Relaxed structures from a DFT study of N on S's site in free-standing monolayer 1T-PtS2

They can include metastable forms and reference structures, such as a clean host or a free molecule. Learned potentials proposed many of the starting structures, and made any amorphous part.

A slab (NPt25S49, charge +2, net moment 1 μB), relaxed in r2SCAN+rVV10:
75
Lattice="17.6178 0 0 -8.8089 15.2574 0 0 0 18" pbc="T T F"
S 1.823 0.981 7.674
S 15.807 0.981 7.656
S 0.006 4.128 7.651
S 5.299 1.011 7.829
S 12.317 1.017 7.827
S 3.502 4.048 7.826
S 14.125 4.049 7.804
S -1.769 7.134 7.821
S 1.773 7.133 7.797
S 0.002 10.181 7.85
S 3.527 10.173 7.831
S -5.274 13.216 7.827
S -1.763 13.226 7.848
S 1.758 13.221 7.847
S 5.28 13.21 7.802
S 8.815 13.251 7.83
S 8.803 1.016 7.857
S 7.037 4.063 7.869
S 10.578 4.062 7.858
S 5.283 7.118 7.851
S 8.813 7.118 7.876
S 12.34 7.118 7.853
S -3.526 10.18 7.85
S 7.047 10.176 7.851
S 10.571 10.182 7.865
Pt -1.677 3.003 8.947
Pt 3.523 0.001 9.038
Pt 0.002 0.091 8.964
Pt 1.682 3.004 8.96
Pt 0.004 6.103 9.004
Pt 5.287 15.255 9.011
Pt 5.256 3.045 9.085
Pt 8.809 3.051 9.114
Pt 12.366 3.05 9.064
Pt -3.508 6.077 9.059
Pt 3.509 6.089 9.064
Pt 7.036 6.103 9.108
Pt 10.584 6.097 9.113
Pt -5.285 9.155 9.107
Pt -1.757 9.154 9.073
Pt 1.768 9.151 9.069
Pt 5.283 9.157 9.09
Pt 8.805 9.165 9.106
Pt -7.054 12.233 9.083
Pt -3.524 12.214 9.101
Pt -0.004 12.213 9.087
Pt 3.531 12.205 9.074
Pt 7.051 12.225 9.067
Pt -1.767 15.253 9.105
Pt 1.765 15.254 9.081
N 0 2.035 9.534
S 3.432 2.031 10.28
S 7.023 2.039 10.322
S 10.602 2.038 10.327
S 14.186 2.029 10.258
S -1.711 5.012 10.253
S 1.712 5.021 10.251
S 5.255 5.077 10.338
S 8.809 5.09 10.344
S 12.362 5.071 10.335
S -3.512 8.11 10.321
S 0.007 8.106 10.303
S 3.518 8.121 10.314
S 7.039 8.143 10.349
S 10.569 8.138 10.346
S -5.299 11.204 10.32
S -1.765 11.183 10.344
S 1.768 11.185 10.328
S 5.297 11.201 10.318
S 8.804 11.219 10.336
S 0.003 14.246 10.349
S 3.554 14.25 10.31
S -7.088 14.318 10.28
S -3.553 14.257 10.34
S 7.079 14.314 10.256

A slab (NPt25S49, charge +1), relaxed in r2SCAN+rVV10:
75
Lattice="17.6178 0 0 -8.8089 15.2574 0 0 0 18" pbc="T T F"
S 1.816 0.985 7.666
S 15.801 0.985 7.666
S -0.001 4.133 7.664
S 5.299 1.013 7.808
S 8.809 1.012 7.841
S 12.318 1.013 7.808
S 3.496 4.053 7.816
S 7.038 4.061 7.844
S 10.579 4.061 7.844
S 14.121 4.053 7.815
S -1.765 7.136 7.808
S 1.765 7.136 7.808
S 5.273 7.118 7.844
S 12.344 7.117 7.844
S -3.519 10.175 7.842
S 0 10.177 7.845
S 3.518 10.175 7.842
S 7.044 10.185 7.844
S 10.573 10.185 7.844
S -5.274 13.213 7.809
S -1.758 13.221 7.846
S 1.758 13.221 7.846
S 5.273 13.214 7.809
S 8.809 13.256 7.817
S 8.808 7.121 7.853
Pt 3.525 -0.001 9.019
Pt 14.092 -0.001 9.019
Pt 0 0.092 8.96
Pt -1.683 3.007 8.958
Pt 1.682 3.006 8.958
Pt 0 6.106 9.017
Pt 7.045 0.002 9.081
Pt 10.572 0.002 9.081
Pt 5.261 3.044 9.062
Pt 8.808 3.048 9.086
Pt 12.356 3.044 9.062
Pt -3.504 6.087 9.061
Pt 3.504 6.087 9.062
Pt 7.039 6.099 9.085
Pt 10.578 6.099 9.085
Pt -5.282 9.157 9.086
Pt -1.762 9.153 9.081
Pt 1.762 9.153 9.081
Pt 5.282 9.157 9.086
Pt 8.808 9.164 9.086
Pt -7.052 12.232 9.063
Pt -3.526 12.207 9.081
Pt 0 12.207 9.093
Pt 3.525 12.208 9.082
Pt 7.052 12.232 9.063
N -0.001 2.036 9.542
S 3.441 2.029 10.261
S 7.025 2.043 10.316
S 10.592 2.043 10.316
S 14.176 2.029 10.261
S -1.716 5.02 10.26
S 1.715 5.019 10.26
S 5.261 5.072 10.316
S 8.808 5.086 10.328
S 12.356 5.073 10.315
S -3.52 8.116 10.315
S 0 8.108 10.313
S 3.519 8.116 10.316
S 7.047 8.138 10.328
S 10.57 8.138 10.328
S -5.303 11.204 10.316
S -1.768 11.186 10.335
S 1.767 11.186 10.336
S 5.302 11.204 10.316
S 8.808 11.217 10.317
S 0 14.248 10.335
S -7.082 14.315 10.262
S -3.549 14.256 10.314
S 3.549 14.256 10.314
S 7.082 14.315 10.262

A slab (NPt25S49, net moment 1 μB), relaxed in r2SCAN+rVV10:
75
Lattice="17.6178 0 0 -8.8089 15.2574 0 0 0 18" pbc="T T F"
S 1.795 0.998 7.67
S 15.822 0.999 7.672
S -0.001 4.107 7.672
S 5.298 1.023 7.792
S 8.809 1.021 7.822
S 12.32 1.023 7.792
S 3.521 4.068 7.807
S 7.043 4.068 7.842
S 10.575 4.068 7.841
S 14.097 4.068 7.808
S -1.773 7.129 7.793
S 1.773 7.129 7.793
S 5.283 7.118 7.842
S 12.335 7.118 7.842
S -3.527 10.17 7.823
S 0 10.172 7.812
S 3.527 10.17 7.823
S 7.048 10.176 7.842
S 10.569 10.176 7.842
S -5.284 13.209 7.793
S -1.762 13.223 7.812
S 1.762 13.223 7.812
S 5.284 13.21 7.793
S 8.809 13.226 7.807
S 8.809 7.12 7.853
Pt 0 0.075 8.941
Pt -1.699 3.016 8.943
Pt 1.698 3.015 8.94
Pt 3.518 0.004 8.999
Pt 14.1 0.004 9
Pt 0 6.097 9
Pt 7.044 0.001 9.055
Pt 10.574 0.002 9.056
Pt 5.265 3.046 9.057
Pt 8.809 3.05 9.077
Pt 12.352 3.047 9.058
Pt -3.509 6.089 9.059
Pt 3.509 6.089 9.058
Pt 7.042 6.1 9.088
Pt 10.576 6.1 9.088
Pt -5.284 9.156 9.078
Pt -1.761 9.152 9.056
Pt 1.761 9.152 9.056
Pt 5.284 9.156 9.078
Pt 8.809 9.161 9.089
Pt -7.053 12.226 9.059
Pt -3.526 12.208 9.056
Pt 0 12.206 9.058
Pt 3.526 12.209 9.056
Pt 7.053 12.227 9.058
N 0 2.036 9.627
S 3.446 2.027 10.241
S 14.17 2.027 10.243
S -1.717 5.024 10.242
S 1.717 5.023 10.241
S -7.079 14.311 10.241
S 7.08 14.312 10.241
S 7.031 2.03 10.307
S 10.586 2.03 10.308
S 5.264 5.073 10.315
S 8.809 5.081 10.329
S 12.354 5.073 10.315
S -3.512 8.127 10.309
S 0 8.112 10.286
S 3.512 8.126 10.309
S 7.043 8.14 10.33
S 10.575 8.14 10.33
S -5.289 11.205 10.309
S -1.762 11.189 10.304
S 1.762 11.189 10.304
S 5.29 11.205 10.309
S 8.809 11.214 10.316
S 0 14.241 10.303
S -3.546 14.254 10.285
S 3.545 14.254 10.286

A slab (NPt25S49, charge +1), relaxed in HSE06:
75
Lattice="17.6268 0 0 -8.8134 15.2653 0 0 0 18" pbc="T T F"
S 1.818 0.985 7.683
S 15.809 0.985 7.684
S 0 4.135 7.682
S 5.303 1.012 7.829
S 12.324 1.012 7.829
S 3.494 4.053 7.836
S 14.133 4.053 7.837
S -1.766 7.14 7.829
S 1.766 7.14 7.829
S -5.276 13.219 7.83
S 5.276 13.22 7.83
S 8.814 13.267 7.838
S 8.813 1.012 7.864
S 7.042 4.062 7.865
S 10.585 4.062 7.865
S 5.276 7.121 7.866
S 8.813 7.124 7.872
S 12.351 7.121 7.865
S -3.52 10.18 7.865
S 0 10.183 7.869
S 3.52 10.18 7.865
S 7.048 10.189 7.866
S 10.579 10.19 7.866
S -1.758 13.227 7.869
S 1.758 13.227 7.869
Pt 1.685 3.008 8.949
Pt 3.527 -0.001 9.019
Pt 14.099 -0.001 9.02
Pt 0 0.091 8.952
Pt -1.685 3.009 8.95
Pt 0 6.109 9.018
Pt 7.049 0.001 9.083
Pt 10.578 0.001 9.083
Pt 5.265 3.046 9.062
Pt 12.361 3.046 9.062
Pt 8.813 3.05 9.085
Pt -3.508 6.09 9.062
Pt 3.508 6.09 9.062
Pt 7.044 6.103 9.086
Pt 10.582 6.103 9.086
Pt -5.286 9.161 9.086
Pt -1.763 9.158 9.083
Pt 1.763 9.158 9.083
Pt 5.286 9.161 9.086
Pt 8.813 9.167 9.087
Pt -7.056 12.236 9.063
Pt -3.527 12.213 9.084
Pt 0 12.212 9.098
Pt 3.527 12.213 9.084
Pt 7.056 12.236 9.063
N 0 2.035 9.504
S 3.443 2.033 10.237
S 14.183 2.033 10.238
S -1.72 5.019 10.237
S 1.719 5.019 10.236
S -7.09 14.32 10.239
S 7.09 14.32 10.239
S 7.03 2.044 10.296
S 10.597 2.044 10.296
S 5.266 5.076 10.294
S 8.813 5.089 10.306
S 12.361 5.076 10.294
S -3.522 8.119 10.296
S 0 8.11 10.294
S 3.522 8.119 10.296
S 7.051 8.141 10.307
S 10.576 8.141 10.307
S -5.306 11.209 10.297
S -1.769 11.191 10.318
S 1.769 11.191 10.318
S 5.306 11.209 10.297
S 8.813 11.22 10.296
S -3.553 14.264 10.294
S 0 14.256 10.317
S 3.553 14.264 10.294

A slab (NPt25S49, charge -1), relaxed in r2SCAN+rVV10:
75
Lattice="17.6178 0 0 -8.8089 15.2574 0 0 0 18" pbc="T T F"
S 1.772 1.011 7.655
S 15.844 1.012 7.656
S -0.001 4.082 7.655
S 5.3 1.033 7.77
S 8.808 1.033 7.809
S 12.317 1.033 7.771
S 3.559 4.09 7.775
S 7.051 4.076 7.848
S 10.565 4.076 7.848
S 14.058 4.09 7.776
S -1.783 7.126 7.771
S 1.782 7.126 7.771
S 5.293 7.122 7.848
S 12.324 7.122 7.848
S -3.537 10.165 7.81
S -0.001 10.169 7.782
S 3.536 10.165 7.81
S 7.05 10.165 7.848
S 10.567 10.165 7.848
S -5.292 13.203 7.771
S -1.765 13.225 7.782
S 1.763 13.225 7.782
S 5.29 13.203 7.771
S 8.808 13.183 7.776
S 8.808 7.121 7.872
Pt -0.001 0.103 8.909
Pt -1.674 3.001 8.909
Pt 1.673 3.001 8.908
Pt 3.509 0.008 8.967
Pt 7.041 0.003 9.033
Pt 10.576 0.003 9.033
Pt 14.107 0.008 8.968
Pt 5.261 3.046 9.049
Pt 12.355 3.046 9.05
Pt -3.507 6.086 9.05
Pt -0.001 6.088 8.967
Pt 3.506 6.086 9.049
Pt -1.761 9.149 9.033
Pt 1.76 9.149 9.033
Pt -7.055 12.23 9.05
Pt -3.529 12.21 9.033
Pt -0.001 12.206 9.027
Pt 3.527 12.21 9.033
Pt 7.053 12.23 9.05
Pt 8.808 3.049 9.083
Pt 7.04 6.1 9.103
Pt 10.576 6.1 9.103
Pt -5.284 9.157 9.083
Pt 5.282 9.157 9.083
Pt 8.808 9.163 9.103
N 0 2.036 9.801
S 3.434 2.024 10.209
S 14.183 2.024 10.211
S -1.708 5.015 10.21
S 1.707 5.014 10.21
S -7.082 14.324 10.21
S 7.081 14.324 10.21
S 7.029 2.016 10.305
S 10.588 2.016 10.306
S 5.253 5.068 10.313
S 8.808 5.075 10.345
S 12.364 5.068 10.313
S -3.499 8.132 10.306
S -0.001 8.11 10.258
S 3.498 8.132 10.306
S 7.037 8.144 10.345
S 10.58 8.144 10.345
S -5.279 11.214 10.306
S -1.758 11.192 10.277
S 1.757 11.192 10.277
S 5.277 11.214 10.306
S 8.808 11.227 10.314
S -0.001 14.236 10.277
S -3.548 14.255 10.257
S 3.546 14.255 10.258

A slab (NPt25S49, charge -2, net moment 1 μB), relaxed in r2SCAN+rVV10:
75
Lattice="17.6178 0 0 -8.8089 15.2574 0 0 0 18" pbc="T T F"
S 1.772 1.012 7.635
S 15.844 1.012 7.635
S -0.001 4.082 7.635
S 5.299 1.038 7.755
S 8.806 1.008 7.769
S 12.316 1.038 7.754
S 3.56 4.09 7.761
S 7.053 4.079 7.848
S 10.562 4.078 7.849
S 14.056 4.091 7.761
S -1.787 7.125 7.754
S 1.784 7.125 7.753
S 5.296 7.122 7.847
S 12.32 7.123 7.849
S -3.516 10.18 7.769
S 0.001 10.174 7.754
S 3.506 10.182 7.764
S 7.051 10.161 7.846
S 10.565 10.162 7.847
S -5.296 13.202 7.754
S -1.763 13.224 7.755
S 1.76 13.221 7.754
S 5.293 13.202 7.753
S 8.808 13.181 7.76
S 8.807 7.121 7.875
Pt 3.51 0.008 8.949
Pt 14.105 0.008 8.948
Pt -0.001 0.103 8.89
Pt -1.675 3.002 8.89
Pt 1.672 3.001 8.89
Pt -0.001 6.09 8.948
Pt 7.042 0.009 9.013
Pt 10.572 0.011 9.012
Pt 5.261 3.047 9.04
Pt 12.354 3.047 9.039
Pt -3.508 6.087 9.039
Pt 3.506 6.087 9.038
Pt -1.771 9.148 9.012
Pt 1.766 9.149 9.011
Pt -7.055 12.23 9.038
Pt -3.533 12.206 9.013
Pt -0.002 12.207 9.002
Pt 3.531 12.205 9.011
Pt 7.052 12.23 9.037
Pt 8.809 3.038 9.078
Pt 7.041 6.103 9.103
Pt 10.574 6.102 9.104
Pt -5.274 9.162 9.077
Pt 5.274 9.161 9.076
Pt 8.806 9.161 9.103
N -0.001 2.035 9.784
S 3.429 2.022 10.194
S 14.186 2.022 10.193
S -1.705 5.013 10.193
S 1.702 5.013 10.193
S -0.001 8.111 10.238
S -1.761 11.191 10.249
S 1.759 11.191 10.249
S -0.001 14.239 10.249
S -7.084 14.328 10.194
S -3.548 14.255 10.24
S 3.546 14.254 10.238
S 7.081 14.328 10.192
S 7.024 2.014 10.298
S 10.593 2.018 10.301
S 5.25 5.068 10.307
S 12.364 5.067 10.308
S -3.497 8.128 10.3
S 3.492 8.13 10.295
S -5.279 11.22 10.297
S 5.276 11.22 10.295
S 8.807 11.229 10.306
S 8.807 5.107 10.36
S 7.07 8.125 10.365
S 10.551 8.129 10.36

A slab (NPt25S49, net moment 1 μB), relaxed in HSE06:
75
Lattice="17.6268 0 0 -8.8134 15.2653 0 0 0 18" pbc="T T F"
S 1.796 0.998 7.682
S 15.83 0.999 7.682
S 0 4.109 7.682
S 5.303 1.025 7.809
S 8.813 1.025 7.843
S 12.324 1.025 7.809
S 3.523 4.07 7.827
S 14.104 4.07 7.827
S -1.777 7.133 7.809
S 1.776 7.133 7.809
S -3.531 10.173 7.843
S 0 10.177 7.829
S 3.531 10.173 7.843
S -5.287 13.213 7.809
S -1.763 13.23 7.829
S 1.762 13.23 7.829
S 5.287 13.214 7.809
S 8.813 13.232 7.827
S 7.049 4.073 7.867
S 10.578 4.073 7.867
S 5.288 7.121 7.867
S 8.813 7.124 7.884
S 12.338 7.121 7.868
S 7.053 10.178 7.867
S 10.574 10.178 7.867
Pt 0 0.072 8.93
Pt -1.7 3.017 8.93
Pt 1.7 3.017 8.93
Pt 3.519 0.004 8.992
Pt 14.108 0.004 8.993
Pt 0 6.099 8.993
Pt 7.048 0.002 9.053
Pt 10.579 0.002 9.053
Pt 5.268 3.048 9.058
Pt 12.359 3.048 9.058
Pt 8.813 3.051 9.082
Pt -3.511 6.092 9.058
Pt 3.511 6.092 9.058
Pt 7.045 6.103 9.097
Pt 10.581 6.103 9.097
Pt -5.286 9.16 9.083
Pt -1.763 9.156 9.053
Pt 1.762 9.156 9.053
Pt 5.286 9.16 9.083
Pt 8.813 9.165 9.097
Pt -7.056 12.232 9.058
Pt -3.528 12.214 9.053
Pt 0 12.212 9.054
Pt 3.528 12.214 9.053
Pt 7.056 12.232 9.058
N 0 2.035 9.595
S 3.447 2.028 10.214
S 14.18 2.028 10.214
S -1.717 5.024 10.214
S 1.717 5.024 10.214
S -7.083 14.32 10.214
S 7.084 14.32 10.214
S 7.034 2.029 10.288
S 10.592 2.029 10.288
S 5.264 5.074 10.298
S 8.813 5.082 10.318
S 12.363 5.074 10.298
S -3.512 8.131 10.289
S 0 8.114 10.261
S 3.512 8.131 10.289
S 7.045 8.145 10.318
S 10.582 8.145 10.318
S -5.291 11.212 10.289
S -1.763 11.195 10.28
S 1.763 11.195 10.28
S 5.291 11.212 10.289
S 8.813 11.223 10.298
S 0 14.248 10.28
S -3.549 14.261 10.261
S 3.549 14.261 10.261

A slab (NPt25S49, charge -1), relaxed in HSE06:
75
Lattice="17.6268 0 0 -8.8134 15.2653 0 0 0 18" pbc="T T F"
S 1.774 1.011 7.667
S 15.852 1.011 7.668
S 0 4.084 7.668
S 5.305 1.035 7.788
S 8.814 1.035 7.83
S 12.322 1.035 7.788
S 3.561 4.092 7.796
S 14.066 4.091 7.796
S -1.786 7.13 7.788
S 1.786 7.13 7.788
S -3.54 10.168 7.83
S 0 10.174 7.799
S 3.54 10.168 7.83
S -5.295 13.207 7.787
S -1.765 13.232 7.798
S 1.765 13.232 7.799
S 5.294 13.207 7.788
S 8.813 13.189 7.796
S 7.056 4.08 7.874
S 10.571 4.079 7.874
S 5.298 7.124 7.874
S 8.813 7.124 7.904
S 12.329 7.124 7.874
S 7.056 10.168 7.874
S 10.571 10.168 7.874
Pt 0 0.104 8.9
Pt -1.672 3.001 8.9
Pt 1.672 3.001 8.899
Pt 3.511 0.008 8.96
Pt 7.045 0.002 9.03
Pt 10.582 0.002 9.031
Pt 14.116 0.008 8.961
Pt 5.264 3.047 9.049
Pt 12.363 3.047 9.05
Pt -3.508 6.088 9.05
Pt 0 6.089 8.961
Pt 3.508 6.088 9.05
Pt -1.762 9.153 9.031
Pt 1.762 9.153 9.031
Pt -7.058 12.236 9.049
Pt -3.53 12.216 9.03
Pt 0 12.212 9.023
Pt 3.53 12.216 9.031
Pt 7.058 12.236 9.05
Pt 8.813 3.05 9.087
Pt 7.044 6.102 9.111
Pt 10.583 6.102 9.112
Pt -5.285 9.161 9.087
Pt 5.285 9.161 9.087
Pt 8.813 9.167 9.111
N 0 2.035 9.766
S 3.435 2.022 10.184
S 14.192 2.022 10.185
S -1.706 5.017 10.184
S 1.706 5.016 10.184
S 0 8.111 10.232
S -7.084 14.333 10.184
S -3.552 14.263 10.232
S 3.551 14.263 10.232
S 7.085 14.333 10.184
S 7.032 2.015 10.286
S 10.594 2.015 10.286
S 5.253 5.068 10.296
S 8.813 5.075 10.333
S 12.374 5.068 10.296
S -3.498 8.136 10.286
S 3.498 8.136 10.286
S 7.039 8.148 10.333
S 10.588 8.148 10.333
S -5.279 11.221 10.285
S -1.758 11.197 10.253
S 1.758 11.197 10.253
S 5.279 11.221 10.286
S 8.813 11.235 10.296
S 0 14.242 10.253

A slab (NPt25S49, charge +1), relaxed in rev-vdW-DF2:
75
Lattice="17.756 0 0 -8.878 15.3771 0 0 0 18" pbc="T T F"
S 1.834 0.99 7.659
S 15.922 0.99 7.66
S 0 4.169 7.658
S 5.343 1.02 7.812
S 8.878 1.019 7.848
S 12.413 1.02 7.812
S 3.526 4.086 7.819
S 14.23 4.086 7.819
S -1.78 7.193 7.811
S 1.78 7.193 7.811
S -3.547 10.254 7.848
S 3.547 10.254 7.848
S -5.314 13.315 7.812
S 5.314 13.315 7.812
S 8.878 13.357 7.82
S 7.095 4.093 7.851
S 10.661 4.093 7.851
S 5.316 7.174 7.851
S 8.878 7.176 7.863
S 12.44 7.173 7.851
S 0 10.256 7.852
S 7.099 10.262 7.852
S 10.657 10.262 7.851
S -1.771 13.324 7.852
S 1.772 13.324 7.852
Pt 3.553 -0.001 9.018
Pt 14.203 -0.001 9.019
Pt 0 0.094 8.954
Pt -1.694 3.029 8.952
Pt 1.694 3.028 8.952
Pt 0 6.154 9.017
Pt 7.101 0.001 9.087
Pt 10.655 0.001 9.087
Pt 5.302 3.066 9.066
Pt 8.878 3.071 9.094
Pt 12.454 3.066 9.066
Pt -3.531 6.134 9.065
Pt 3.531 6.134 9.066
Pt 7.095 6.146 9.093
Pt 10.661 6.146 9.093
Pt -5.323 9.229 9.094
Pt -1.776 9.224 9.086
Pt 1.776 9.224 9.087
Pt 5.323 9.229 9.094
Pt 8.878 9.235 9.094
Pt -7.107 12.328 9.067
Pt -3.553 12.303 9.087
Pt 0 12.302 9.099
Pt 3.553 12.303 9.087
Pt 7.107 12.328 9.067
N -0.001 2.051 9.525
S 3.466 2.044 10.259
S 14.289 2.044 10.26
S 7.08 2.057 10.321
S 10.676 2.057 10.321
S -1.727 5.057 10.259
S 1.727 5.056 10.258
S 5.301 5.111 10.321
S 8.878 5.124 10.336
S 12.455 5.111 10.321
S -3.546 8.178 10.321
S 0 8.17 10.317
S 3.546 8.178 10.321
S 7.102 8.201 10.336
S 10.654 8.202 10.336
S -5.344 11.293 10.322
S -1.781 11.273 10.342
S 1.781 11.273 10.342
S 5.344 11.293 10.322
S 8.878 11.306 10.322
S -7.138 14.428 10.26
S -3.578 14.368 10.318
S 0 14.359 10.341
S 3.578 14.368 10.318
S 7.139 14.429 10.261

A slab (NPt25S49, net moment 1 μB), relaxed in rev-vdW-DF2:
75
Lattice="17.756 0 0 -8.878 15.3771 0 0 0 18" pbc="T T F"
S 1.813 1.004 7.657
S 15.943 1.005 7.659
S -0.001 4.143 7.66
S 5.342 1.031 7.792
S 8.878 1.031 7.828
S 12.414 1.031 7.792
S 3.551 4.101 7.806
S 14.206 4.1 7.808
S -1.789 7.186 7.793
S 1.789 7.186 7.793
S -3.557 10.248 7.829
S 3.557 10.249 7.829
S 0 10.253 7.816
S -5.325 13.309 7.793
S -1.775 13.326 7.816
S 1.775 13.326 7.816
S 5.324 13.311 7.793
S 8.878 13.327 7.807
S 7.1 4.101 7.852
S 10.656 4.102 7.851
S 5.326 7.174 7.852
S 8.878 7.176 7.869
S 12.43 7.174 7.852
S 7.104 10.253 7.852
S 10.651 10.253 7.852
Pt 0 0.082 8.931
Pt -1.706 3.036 8.933
Pt 1.706 3.035 8.93
Pt 3.546 0.003 8.993
Pt 14.21 0.004 8.995
Pt 0 6.145 8.994
Pt 7.099 0.001 9.059
Pt 10.657 0.001 9.059
Pt 5.304 3.069 9.06
Pt 8.878 3.073 9.087
Pt 12.451 3.069 9.061
Pt -3.535 6.135 9.062
Pt 3.535 6.135 9.061
Pt 7.097 6.147 9.101
Pt 10.659 6.147 9.101
Pt -5.325 9.227 9.088
Pt -1.775 9.223 9.059
Pt 1.775 9.223 9.059
Pt 5.325 9.228 9.088
Pt 8.878 9.233 9.102
Pt -7.108 12.323 9.062
Pt -3.554 12.304 9.059
Pt 0 12.302 9.062
Pt 3.554 12.304 9.059
Pt 7.108 12.324 9.061
N 0 2.051 9.61
S 3.468 2.041 10.235
S 14.287 2.042 10.237
S -1.726 5.059 10.236
S 1.727 5.058 10.235
S -7.136 14.428 10.235
S 7.137 14.429 10.235
S 7.084 2.044 10.312
S 10.672 2.044 10.313
S 5.301 5.11 10.321
S 8.878 5.119 10.342
S 12.455 5.11 10.321
S -3.537 8.188 10.314
S 0 8.173 10.287
S 3.537 8.188 10.314
S 7.097 8.204 10.343
S 10.659 8.204 10.342
S -5.331 11.295 10.314
S -1.776 11.276 10.308
S 1.776 11.276 10.307
S 5.331 11.296 10.314
S 8.878 11.307 10.322
S -3.576 14.366 10.286
S 0 14.353 10.307
S 3.575 14.366 10.287

A slab (NPt25S49, charge -1), relaxed in rev-vdW-DF2:
75
Lattice="17.756 0 0 -8.878 15.3771 0 0 0 18" pbc="T T F"
S 1.787 1.018 7.647
S 15.968 1.018 7.648
S -0.001 4.115 7.648
S 5.343 1.041 7.771
S 8.878 1.041 7.813
S 12.413 1.041 7.772
S 3.587 4.121 7.779
S 14.17 4.121 7.779
S -1.798 7.182 7.772
S 1.798 7.182 7.771
S -3.565 10.243 7.813
S 0 10.249 7.784
S 3.565 10.243 7.813
S -5.333 13.304 7.771
S -1.778 13.328 7.783
S 1.778 13.328 7.784
S 5.332 13.305 7.772
S 8.878 13.287 7.78
S 7.108 4.109 7.854
S 10.648 4.109 7.855
S 5.337 7.177 7.855
S 8.878 7.176 7.883
S 12.42 7.177 7.855
S 7.107 10.243 7.855
S 10.649 10.243 7.855
Pt 0 0.102 8.901
Pt -1.687 3.025 8.901
Pt 1.688 3.025 8.9
Pt 3.538 0.007 8.963
Pt 7.097 0.002 9.034
Pt 10.659 0.002 9.035
Pt 14.217 0.007 8.964
Pt 0 6.136 8.964
Pt -1.774 9.22 9.035
Pt 1.774 9.22 9.035
Pt -3.556 12.306 9.035
Pt 0 12.302 9.028
Pt 3.555 12.306 9.035
Pt 5.304 3.069 9.052
Pt 8.878 3.073 9.088
Pt 12.452 3.069 9.052
Pt -3.534 6.134 9.052
Pt 3.534 6.134 9.052
Pt 7.096 6.147 9.111
Pt 10.66 6.147 9.111
Pt -5.324 9.228 9.089
Pt 5.324 9.228 9.089
Pt 8.878 9.234 9.112
Pt -7.109 12.325 9.052
Pt 7.108 12.325 9.052
N 0 2.051 9.785
S 3.459 2.039 10.205
S 14.297 2.039 10.206
S -1.719 5.052 10.206
S 1.72 5.051 10.205
S -7.138 14.438 10.205
S 7.139 14.438 10.206
S 7.084 2.03 10.308
S 10.672 2.03 10.309
S 5.293 5.106 10.318
S 12.463 5.106 10.318
S -3.525 8.195 10.309
S 0 8.172 10.257
S 3.525 8.195 10.309
S -5.319 11.303 10.309
S -1.771 11.279 10.279
S 1.771 11.279 10.279
S 5.319 11.302 10.309
S 8.878 11.316 10.318
S 0 14.347 10.279
S -3.577 14.367 10.257
S 3.576 14.366 10.257
S 8.878 5.113 10.353
S 7.092 8.207 10.353
S 10.664 8.207 10.353
